Relaxed structures from a DFT study of an N vacancy near the interface of SiO2 on Si3N4

They can include metastable forms and reference structures, such as a clean host or a free molecule. Learned potentials proposed many of the starting structures, and made any amorphous part.

A periodic cell (H11N80O75Si97, net moment 1 μB), relaxed in r2SCAN:
263
Lattice="11.3 0 0 0 11.3 0 0.0291 0.0511 25.4063" pbc="T T T"
O 6.31 10.149 0.118
Si 6.876 8.627 0.227
N 1.799 6.468 0.318
Si 3.222 9.74 0.288
O 10.506 10.594 0.315
O 9.002 5.91 0.367
N 10.728 7.869 0.415
Si 9.645 2.261 0.682
O 4.994 5.933 0.786
N 4.193 8.373 0.796
O 11.101 2.953 0.918
N 1.681 9.275 0.852
Si 1.166 2.016 1.054
Si 6.128 4.813 1.083
N 3.788 11.157 1.065
N 8.319 3.111 1.283
Si 3.489 3.832 1.313
Si 5.522 10.925 1.263
Si 10.021 6.624 1.403
N 6.282 1.052 1.6
O 2.57 2.541 1.665
N 5.098 3.523 1.718
N 9.274 0.879 1.824
N 6.638 7.973 1.814
Si 1.538 6.138 1.944
Si 10.628 11.133 1.879
N 11.216 5.514 1.988
Si 7.788 1.608 2.068
N 0.683 0.89 2.215
N 2.727 4.97 2.317
N 7.118 5.295 2.427
Si 5.04 8.427 2.358
Si 1.316 9.201 2.555
Si 5.532 2.167 2.714
Si 8.049 3.906 2.795
N 10.993 9.774 2.843
N 5.217 10.067 2.78
Si 7.408 6.94 2.944
N 9.164 7.12 2.891
H 10.281 9.055 2.936
Si 3.767 11.031 2.865
N 1.492 7.551 3.052
N 7.088 2.558 3.404
Si 10.994 4.627 3.444
H 3.642 6.896 3.467
N 2.393 10.195 3.488
N 4.319 1.275 3.613
N 0.894 3.439 3.731
N 9.505 3.86 3.728
N 4.42 7.501 3.679
Si 0.72 1.709 3.827
Si 2.399 4.255 3.836
H 9.734 1.872 4.096
N 10.48 1.299 4.455
Si 9.675 6.73 4.53
N 11.181 6.009 4.629
N 6.847 7.395 4.573
N 2.439 5.685 4.713
Si 1.362 6.934 4.706
N 1.978 1.156 4.889
N 3.456 3.539 4.974
Si 3.544 1.875 5.088
N 8.458 5.562 5.116
Si 5.263 7.225 5.15
Si 1.912 10.729 5.081
H 7.44 2.453 5.214
Si 9.051 4.024 5.452
N 0.349 10.426 5.663
Si 10.307 0.33 5.793
N 9.288 7.79 5.842
Si 3.331 5.003 5.943
Si 7.806 6.858 5.919
N 8.101 2.701 5.959
N 4.889 5.683 6.012
N 1.872 7.719 6.192
N 3.109 10.158 6.201
H 5.609 10.707 6.282
N 8.948 10.689 6.274
H 10.886 4.994 6.359
N 5.089 8.295 6.547
N 4.222 1.543 6.648
N 10.204 4.299 6.642
Si 3.376 8.545 6.778
Si 9.325 9.092 6.892
Si 4.356 11.133 6.899
N 10.759 0.855 7.336
N 2.294 5.185 7.347
Si 5.82 5.285 7.424
N 7.025 6.573 7.396
Si 0.39 10.653 7.37
Si 7.506 2.491 7.556
N 6.103 3.561 7.623
Si 1.847 6.807 7.718
Si 6.351 8.156 7.848
N 7.724 9.172 7.755
Si 8.024 10.905 7.751
N 6.833 0.861 7.908
N 10.791 9.296 7.94
Si 4.709 2.568 8.048
N 1.663 0.205 8.139
Si 10.286 3.781 8.23
N 0.621 3.152 8.253
N 3.185 7.704 8.305
Si 0.559 1.486 8.456
N 8.963 2.706 8.513
Si 1.984 4.067 8.6
N 4.291 10.812 8.616
N 3.304 3.111 8.841
N 4.929 5.566 8.843
N 0.594 6.966 8.919
Si 5.677 0.381 9.213
N 8.894 11.158 9.215
Si 0.283 8.627 9.286
Si 4.317 7.042 9.427
Si 2.666 10.959 9.399
N 5.636 8.179 9.465
Si 9.444 1.465 9.625
N 10.227 4.878 9.563
H 5.284 4.995 9.602
N 5.152 1.89 9.653
N 1.732 9.541 9.86
N 11.119 1.314 10.021
N 1.728 4.862 10.126
H 9.467 4.678 10.198
Si 0.263 5.746 10.158
Si 3.61 2.277 10.363
N 6.417 10.717 10.402
N 2.59 0.919 10.595
Si 8.018 11.219 10.67
H 8.81 7.041 10.93
N 10.903 8.72 10.875
Si 5.9 9.156 10.853
N 8.377 1.601 10.956
N 3.873 6.535 11.023
Si 2.934 5.045 11.314
Si 0.728 1.1 11.498
Si 1.173 9.306 11.46
N 3.644 3.494 11.649
Si 9.992 7.518 11.645
N 11.171 6.269 11.816
O 7.139 8.658 11.84
N 4.551 9.216 11.961
N 8.637 10.803 12.23
Si 3.779 7.682 12.307
N 0.893 10.754 12.263
N 2.048 8.072 12.407
Si 8.918 1.24 12.52
N 10.531 1.68 12.698
O 2.239 5.445 12.752
Si 1.17 6.649 12.899
Si 8.034 9.461 12.938
O 5.576 4.615 12.99
Si 4.405 3.471 13.221
N 9.4 8.229 13.214
Si 4.622 10.353 13.343
O 7.685 1.574 13.543
O 5.123 2.065 13.48
H 10.171 8.781 13.608
O 3.171 11.041 13.626
N 4.658 7.017 13.733
Si 6.204 0.931 13.801
Si 1.574 10.79 13.808
Si 5.93 5.857 13.946
O 7.435 6.594 13.935
Si 11.283 1.955 14.151
O 1.073 3.148 14.247
O 0.733 6.911 14.456
O 0.807 0.628 14.626
O 3.522 3.719 14.604
Si 8.337 7.761 14.612
N 7.589 9.322 14.617
O 1.246 9.464 14.681
N 4.891 9.519 14.864
Si 4.487 7.913 15.196
O 10.189 2.257 15.3
O 6.347 0.414 15.35
Si 2.177 3.266 15.43
O 6.081 5.127 15.392
Si 1.432 8.05 15.414
Si 6.311 10.107 15.607
O 2.98 7.703 15.703
O 9.219 7.634 15.927
O 2.384 1.834 16.231
O 5.553 7.398 16.341
O 1.522 4.328 16.528
Si 6.243 5.97 16.756
Si 10.235 1.952 16.87
O 10.428 5.642 16.88
O 0.793 8.157 16.889
O 8.736 1.506 17.205
O 6.238 9.935 17.228
Si 1.668 0.832 17.347
O 0.058 0.866 17.262
O 7.759 6.139 17.32
Si 9.291 6.703 17.273
Si 0.209 4.591 17.482
O 1.963 10.505 17.452
O 10.647 3.255 17.717
O 5.419 5.155 17.834
Si 1.212 9.19 18.089
O 4.664 2.764 18.353
Si 7.95 1.783 18.572
O 7.255 3.25 18.573
Si 5.846 10.741 18.599
O 4.377 0.117 18.703
O 6.807 0.7 18.735
O 2.248 1.504 18.712
O 9.654 7.466 18.662
O 11.09 9.654 18.723
Si 5.77 3.882 18.757
O 0.585 5.143 18.94
Si 3.815 1.596 19.1
O 2.087 8.34 19.189
Si 9.976 8.813 19.544
O 9.021 1.51 19.74
O 8.559 9.553 19.755
O 6.034 9.807 19.916
O 5.724 4.545 20.222
O 3.838 6.517 20.223
Si 0.739 4.956 20.537
Si 2.512 7.436 20.492
O 3.912 2.066 20.645
O 1.833 3.775 20.711
Si 7.37 9.812 20.846
O 1.33 6.414 20.99
O 10.602 8.717 21.049
Si 4.829 5.563 21.109
Si 8.957 0.971 21.262
O 10.65 4.522 21.313
Si 3.124 3.194 21.497
O 7.661 11.29 21.498
O 10.239 0.043 21.587
O 2.903 8.449 21.705
O 3.969 4.496 21.984
O 5.795 6.487 21.99
O 7.272 8.669 21.987
O 8.948 2.378 22.073
Si 10.845 9.943 22.122
O 1.126 10.252 22.331
Si 10.038 3.521 22.482
O 2.648 2.401 22.796
Si 6.815 7.373 22.872
Si 2.199 9.203 22.943
O 11.282 2.643 23.002
O 8.103 6.466 23.272
O 10.139 9.461 23.487
Si 1.41 2.901 23.675
O 9.34 4.308 23.718
O 1.457 4.586 23.729
O 1.281 8.145 23.768
O 3.68 6.537 23.984
O 3.228 9.832 24.039
Si 8.337 5.354 24.444
N 6.115 7.78 24.38
Si 2.542 5.49 24.557
H 9.543 1.813 24.723
O 1.515 1.849 24.904
O 6.917 4.769 25.017
Si 4.701 7.168 25.12
Si 9.968 9.272 25.079
O 3.366 4.23 25.167
O 8.448 8.883 25.332
Si 1.083 7.992 25.362

A periodic cell (H11N80O75Si97, charge +1), relaxed in r2SCAN:
263
Lattice="11.3 0 0 0 11.3 0 0.0291 0.0511 25.4063" pbc="T T T"
O 6.28 10.143 0.123
Si 6.838 8.62 0.242
O 8.977 5.882 0.341
Si 3.185 9.722 0.275
O 10.464 10.569 0.299
N 1.777 6.462 0.352
N 10.7 7.846 0.446
Si 9.611 2.256 0.682
O 4.954 5.924 0.806
N 4.154 8.368 0.81
N 1.642 9.269 0.847
O 11.062 2.954 0.935
Si 1.127 2.015 1.061
Si 6.086 4.802 1.092
N 3.747 11.146 1.053
N 8.284 3.102 1.285
Si 3.449 3.829 1.332
Si 5.482 10.922 1.258
Si 9.98 6.595 1.398
N 6.242 1.048 1.603
O 2.526 2.539 1.682
N 5.058 3.517 1.734
N 9.238 0.866 1.813
N 6.593 7.97 1.826
Si 10.591 11.121 1.862
N 11.183 5.505 2
Si 1.504 6.133 1.969
Si 7.753 1.597 2.065
N 0.644 0.882 2.215
N 2.697 4.969 2.346
N 7.084 5.286 2.43
Si 4.998 8.43 2.366
Si 1.279 9.2 2.553
Si 5.5 2.161 2.722
Si 8.015 3.896 2.794
N 10.954 9.77 2.842
N 5.176 10.071 2.782
Si 7.369 6.932 2.939
N 9.124 7.11 2.881
H 10.247 9.044 2.906
Si 3.726 11.032 2.86
N 1.458 7.554 3.065
N 7.059 2.547 3.41
Si 10.959 4.627 3.455
H 3.601 6.896 3.468
N 2.354 10.196 3.495
N 4.282 1.276 3.625
N 9.468 3.863 3.734
N 4.372 7.508 3.686
Si 0.684 1.711 3.822
N 0.857 3.441 3.751
Si 2.36 4.26 3.86
H 9.699 1.891 4.082
N 10.44 1.312 4.447
Si 9.643 6.749 4.518
N 11.143 6.022 4.639
N 6.807 7.397 4.567
N 2.392 5.69 4.74
Si 1.325 6.945 4.717
N 1.94 1.165 4.896
N 3.419 3.548 5.001
Si 3.506 1.884 5.094
N 8.434 5.581 5.12
Si 5.226 7.233 5.143
Si 1.875 10.74 5.08
H 7.415 2.465 5.205
Si 9.019 4.042 5.45
N 0.309 10.451 5.671
Si 10.264 0.359 5.787
N 9.245 7.83 5.82
Si 7.776 6.876 5.904
N 8.065 2.724 5.961
Si 3.296 5.017 5.961
N 4.855 5.698 6.018
N 1.841 7.74 6.205
N 3.068 10.181 6.224
H 10.849 5.02 6.346
N 8.902 10.741 6.298
H 5.559 10.714 6.401
N 5.06 8.311 6.538
N 10.176 4.32 6.64
N 4.171 1.57 6.678
Si 3.348 8.562 6.775
Si 9.274 9.13 6.871
Si 4.286 11.167 6.949
N 10.724 0.898 7.329
N 2.273 5.221 7.382
Si 5.798 5.311 7.417
N 7.005 6.598 7.386
Si 0.356 10.688 7.371
Si 7.471 2.522 7.551
N 6.067 3.585 7.635
Si 1.819 6.845 7.738
Si 6.335 8.183 7.819
N 7.702 9.21 7.771
Si 7.997 10.943 7.792
N 6.799 0.904 7.93
N 10.73 9.341 7.935
N 1.642 0.269 8.123
Si 4.667 2.606 8.063
Si 10.248 3.84 8.236
N 0.584 3.208 8.286
N 3.163 7.742 8.319
Si 0.539 1.544 8.406
N 8.929 2.755 8.512
Si 1.952 4.118 8.637
N 4.227 10.887 8.688
N 4.92 5.591 8.842
N 3.267 3.151 8.879
N 0.571 7.005 8.949
Si 5.651 0.443 9.229
Si 0.193 8.657 9.274
N 8.845 11.245 9.275
Si 4.314 7.069 9.408
N 5.635 8.212 9.43
Si 2.601 11.017 9.408
Si 9.435 1.536 9.62
N 10.217 4.898 9.59
H 5.3 5.041 9.604
N 5.106 1.935 9.692
N 1.652 9.611 9.818
N 11.119 1.313 9.989
H 9.352 4.901 10.112
N 1.711 4.885 10.183
Si 0.234 5.787 10.203
Si 3.588 2.363 10.408
N 6.421 10.806 10.404
N 2.437 1.052 10.658
Si 8.01 0.06 10.757
Si 5.897 9.215 10.782
N 10.847 8.774 10.879
N 8.513 1.731 11.04
N 3.888 6.561 11.015
H 8.766 7.099 11.046
Si 0.705 0.902 11.375
Si 2.949 5.082 11.352
Si 1.135 9.265 11.401
N 3.739 3.55 11.716
N 11.132 6.314 11.84
Si 9.937 7.61 11.77
N 4.474 9.303 11.804
O 7.064 8.849 11.9
Si 3.704 7.799 12.176
N 1.986 8.046 12.26
N 1.11 10.692 12.28
N 8.514 10.985 12.381
Si 9.106 1.346 12.581
N 10.873 1.511 12.665
O 2.225 5.456 12.781
Si 1.154 6.669 12.874
Si 7.275 10.063 13.029
Si 4.903 10.424 13.147
O 5.456 4.973 13.195
O 3.557 0.066 13.309
Si 4.562 3.596 13.282
N 9.578 8.231 13.335
H 10.077 9.103 13.49
O 5.629 2.393 13.558
N 4.426 7.371 13.729
Si 2.081 10.783 13.656
O 8.255 2.07 13.768
O 7.306 6.936 13.832
Si 5.79 6.321 14.028
Si 0.214 1.604 14.232
O 1.078 2.954 14.426
O 0.915 7.019 14.473
Si 8.338 8.038 14.511
O 2.348 9.31 14.521
Si 6.87 2.171 14.613
O 3.586 3.616 14.615
O 1.239 0.39 14.653
N 7.55 9.572 14.668
Si 3.97 8.496 14.926
N 4.904 9.851 14.873
O 10.31 1.426 15.271
O 6.564 0.732 15.369
Si 2.271 3.251 15.499
Si 1.614 8.037 15.493
O 6.986 3.476 15.598
O 5.899 5.951 15.591
Si 6.356 10.412 15.627
O 8.966 7.747 15.973
O 3.123 7.701 16.064
O 2.456 1.895 16.408
Si 6.851 4.908 16.402
O 1.72 4.455 16.473
O 10.546 3.562 16.744
O 0.744 8.595 16.677
Si 10.262 1.99 16.774
O 10.873 6.078 16.798
O 8.287 5.501 16.903
Si 9.397 6.683 17.115
Si 0.282 4.69 17.232
O 6.13 10.041 17.195
O 8.775 1.708 17.271
Si 1.713 1.028 17.596
O 0.123 1.279 17.633
O 1.899 10.7 17.632
O 5.958 4.795 17.704
Si 1.128 9.346 18.1
O 4.848 2.704 18.497
O 9.538 7.4 18.594
O 6.931 0.613 18.715
Si 8.086 1.696 18.721
O 10.962 9.644 18.7
Si 5.86 10.742 18.653
O 0.384 4.66 18.83
O 4.42 0.142 18.859
O 2.367 1.638 18.93
Si 5.966 3.794 18.934
O 7.425 3.113 19.099
O 1.987 8.363 19.081
Si 3.937 1.632 19.286
Si 9.898 8.722 19.519
O 9.218 1.26 19.759
O 8.508 9.479 19.774
O 6.02 9.755 19.926
O 3.744 6.524 20.118
O 5.701 4.697 20.218
Si 0.654 4.815 20.419
Si 2.392 7.402 20.367
O 1.837 3.762 20.731
O 1.176 6.349 20.664
O 4.039 2.147 20.809
Si 7.345 9.776 20.873
O 10.57 8.634 21.012
Si 4.751 5.666 21.081
Si 8.983 0.877 21.316
O 10.595 4.451 21.267
O 7.632 11.265 21.492
Si 3.13 3.257 21.565
O 2.766 8.33 21.65
O 10.212 11.246 21.736
O 8.923 2.324 22.039
O 3.922 4.606 21.993
O 5.67 6.632 21.961
O 7.268 8.681 22.05
Si 10.815 9.814 22.143
O 1.09 10.156 22.331
Si 9.991 3.484 22.463
O 2.64 2.463 22.852
Si 6.754 7.38 22.889
Si 2.159 9.104 22.932
O 11.251 2.64 23
O 8.008 6.412 23.247
O 10.121 9.303 23.499
Si 1.362 2.921 23.697
O 9.274 4.277 23.684
O 1.398 4.605 23.759
O 1.247 8.062 23.778
O 3.641 6.535 24.007
O 3.197 9.749 24.017
Si 8.282 5.322 24.43
N 6.076 7.769 24.405
Si 2.502 5.49 24.581
H 9.52 1.814 24.721
O 1.465 1.851 24.911
O 6.869 4.745 25.027
Si 4.662 7.159 25.141
Si 9.933 9.228 25.095
O 3.319 4.225 25.187
Si 1.048 7.969 25.378
O 8.413 8.856 25.359

A periodic cell (H11N80O75Si97, charge +1), relaxed in r2SCAN:
263
Lattice="11.3 0 0 0 11.3 0 0.0291 0.0511 25.4063" pbc="T T T"
O 6.296 10.15 0.127
Si 6.865 8.63 0.229
N 1.786 6.466 0.324
Si 3.209 9.738 0.295
O 10.5 10.593 0.316
O 8.997 5.898 0.366
N 10.714 7.869 0.418
Si 9.629 2.257 0.68
O 4.985 5.931 0.785
N 4.18 8.371 0.8
O 11.084 2.949 0.927
N 1.669 9.271 0.862
Si 1.153 2.017 1.054
Si 6.117 4.809 1.077
N 3.77 11.154 1.079
N 8.301 3.104 1.284
Si 3.476 3.832 1.318
Si 5.505 10.922 1.271
Si 10.007 6.621 1.4
N 6.264 1.048 1.612
O 2.553 2.544 1.675
N 5.085 3.521 1.723
N 9.261 0.874 1.825
N 6.624 7.973 1.817
Si 1.525 6.135 1.947
Si 10.616 11.13 1.877
N 11.202 5.513 1.994
Si 7.773 1.602 2.07
N 0.673 0.887 2.217
N 2.717 4.971 2.328
N 7.105 5.292 2.426
Si 5.025 8.423 2.358
Si 1.3 9.196 2.56
Si 5.517 2.165 2.72
Si 8.033 3.902 2.792
N 5.201 10.061 2.791
Si 7.392 6.936 2.94
N 9.149 7.117 2.893
H 10.266 9.053 2.929
N 10.977 9.774 2.851
Si 3.753 11.024 2.874
N 1.475 7.547 3.061
N 7.075 2.555 3.411
Si 10.977 4.623 3.446
H 3.626 6.884 3.455
N 2.378 10.187 3.505
N 4.303 1.271 3.629
N 0.876 3.436 3.74
N 9.487 3.855 3.732
N 4.399 7.493 3.677
Si 0.705 1.706 3.822
Si 2.382 4.251 3.84
H 9.716 1.865 4.068
N 10.459 1.3 4.447
Si 9.656 6.729 4.528
N 11.159 6.005 4.64
N 6.825 7.39 4.576
N 2.415 5.678 4.727
Si 1.341 6.928 4.707
N 1.952 1.151 4.904
N 3.434 3.531 4.988
Si 3.521 1.867 5.095
N 8.439 5.56 5.119
Si 5.24 7.217 5.143
Si 1.888 10.724 5.085
H 7.41 2.461 5.2
Si 9.026 4.021 5.447
N 0.32 10.421 5.668
Si 10.274 0.323 5.77
N 9.264 7.789 5.847
Si 3.31 4.995 5.948
Si 7.783 6.851 5.917
N 8.058 2.709 5.962
N 4.867 5.677 6.019
N 1.851 7.713 6.202
N 3.07 10.158 6.235
H 10.861 4.991 6.345
N 8.91 10.695 6.268
H 5.559 10.678 6.419
N 5.061 8.284 6.549
N 10.179 4.3 6.643
N 4.178 1.54 6.679
Si 3.351 8.536 6.781
Si 9.287 9.095 6.885
Si 4.287 11.139 6.962
N 10.723 0.865 7.314
N 2.279 5.184 7.365
Si 5.791 5.287 7.429
N 7.004 6.567 7.4
Si 0.355 10.655 7.368
Si 7.46 2.503 7.55
N 6.057 3.558 7.652
Si 1.831 6.807 7.726
Si 7.97 10.908 7.733
Si 6.325 8.149 7.839
N 7.69 9.177 7.751
N 6.787 0.876 7.939
N 10.754 9.306 7.953
N 1.628 0.221 8.145
Si 4.668 2.562 8.073
Si 10.245 3.812 8.235
N 0.578 3.173 8.283
N 3.162 7.711 8.322
Si 0.528 1.509 8.401
N 8.921 2.732 8.508
Si 1.954 4.079 8.616
N 4.219 10.853 8.702
N 3.251 3.093 8.862
N 4.904 5.567 8.853
N 0.581 6.965 8.938
N 8.857 11.168 9.189
Si 5.646 0.395 9.258
Si 0.242 8.62 9.285
Si 4.302 7.048 9.433
Si 2.594 10.981 9.428
N 5.625 8.185 9.465
Si 9.402 1.469 9.569
N 10.208 4.885 9.589
H 5.288 5.016 9.613
N 5.085 1.887 9.711
N 1.691 9.557 9.868
N 11.079 1.278 9.966
H 9.416 4.734 10.197
N 1.715 4.856 10.157
Si 0.252 5.746 10.183
Si 3.546 2.312 10.397
N 6.42 10.73 10.424
N 2.405 1.001 10.674
Si 8.029 11.218 10.668
N 10.894 8.693 10.891
Si 5.917 9.153 10.851
N 8.427 1.602 10.967
N 3.876 6.533 11.036
H 8.804 7.007 10.975
Si 2.934 5.054 11.337
Si 0.634 0.881 11.37
Si 1.178 9.235 11.463
N 3.635 3.497 11.682
Si 9.988 7.494 11.679
O 7.176 8.68 11.83
N 11.176 6.256 11.852
N 4.577 9.21 11.963
N 8.732 10.782 12.194
Si 3.806 7.677 12.321
N 0.917 10.692 12.274
N 2.063 8.048 12.405
Si 9.049 1.206 12.482
N 10.746 1.627 12.599
O 2.249 5.435 12.783
Si 1.183 6.636 12.928
Si 8.074 9.471 12.935
O 5.606 4.65 12.96
Si 4.481 3.472 13.212
N 9.419 8.229 13.235
Si 4.692 10.355 13.332
O 5.285 2.096 13.406
O 3.239 11.078 13.548
O 7.865 1.53 13.567
H 10.197 8.77 13.628
N 4.679 7.03 13.741
Si 6.333 0.946 13.784
Si 1.669 10.75 13.802
Si 5.956 5.872 13.947
O 7.452 6.621 13.942
Si 0.085 1.909 14.137
O 1.164 3.102 14.213
O 0.777 6.918 14.486
O 0.896 0.589 14.605
O 3.604 3.67 14.601
Si 8.345 7.786 14.634
N 7.612 9.356 14.607
O 1.395 9.441 14.687
N 4.914 9.54 14.864
O 10.211 2.17 15.198
Si 4.535 7.923 15.212
O 6.394 0.444 15.338
Si 2.249 3.252 15.428
O 6.106 5.118 15.378
Si 1.504 8.033 15.453
Si 6.336 10.137 15.609
O 3.045 7.67 15.757
O 9.225 7.678 15.949
O 2.422 1.824 16.231
O 5.643 7.407 16.315
O 1.571 4.337 16.479
Si 6.297 5.96 16.746
Si 10.243 1.948 16.801
O 10.505 5.699 16.841
O 0.825 8.177 16.897
O 0.078 0.886 17.22
O 8.743 1.535 17.157
O 6.243 9.957 17.22
O 7.821 6.1 17.292
Si 9.335 6.713 17.272
Si 1.687 0.843 17.361
Si 0.252 4.609 17.434
O 1.975 10.52 17.471
O 10.651 3.288 17.574
O 5.456 5.171 17.826
Si 1.225 9.206 18.112
O 4.673 2.789 18.354
Si 7.973 1.795 18.546
O 7.273 3.26 18.563
Si 5.855 10.763 18.597
O 4.389 0.144 18.694
O 6.829 0.713 18.703
O 2.256 1.532 18.716
O 9.683 7.458 18.669
O 11.094 9.661 18.724
Si 5.79 3.897 18.76
O 0.608 5.093 18.913
Si 3.827 1.619 19.106
O 2.102 8.355 19.199
Si 9.985 8.812 19.552
O 9.054 1.503 19.699
O 8.56 9.536 19.749
O 6.04 9.824 19.906
O 5.739 4.559 20.221
O 3.84 6.516 20.223
Si 0.748 4.946 20.521
Si 2.517 7.435 20.497
O 3.928 2.074 20.652
O 1.848 3.775 20.714
Si 7.374 9.817 20.84
O 1.322 6.413 20.957
Si 4.836 5.569 21.112
O 10.611 8.719 21.054
Si 8.973 0.977 21.232
O 10.655 4.52 21.29
Si 3.136 3.198 21.508
O 7.673 11.303 21.468
O 10.248 0.046 21.571
O 2.898 8.44 21.718
O 8.953 2.386 22.034
O 3.983 4.499 21.989
O 5.795 6.5 21.99
O 7.266 8.685 21.99
Si 10.847 9.95 22.124
O 1.127 10.255 22.337
Si 10.037 3.527 22.464
O 2.65 2.405 22.801
Si 6.811 7.386 22.875
O 11.277 2.649 22.994
Si 2.194 9.202 22.95
O 8.099 6.48 23.276
O 10.13 9.471 23.485
Si 1.403 2.905 23.671
O 9.327 4.311 23.696
O 1.451 4.59 23.725
O 1.269 8.147 23.774
O 3.668 6.538 23.987
O 3.22 9.831 24.049
Si 8.329 5.354 24.435
N 6.105 7.785 24.383
Si 2.531 5.491 24.559
H 9.53 1.814 24.719
O 1.503 1.856 24.905
O 6.91 4.768 25.013
Si 4.692 7.168 25.119
Si 9.956 9.274 25.076
O 3.35 4.231 25.174
O 8.437 8.888 25.335
Si 1.069 7.99 25.366
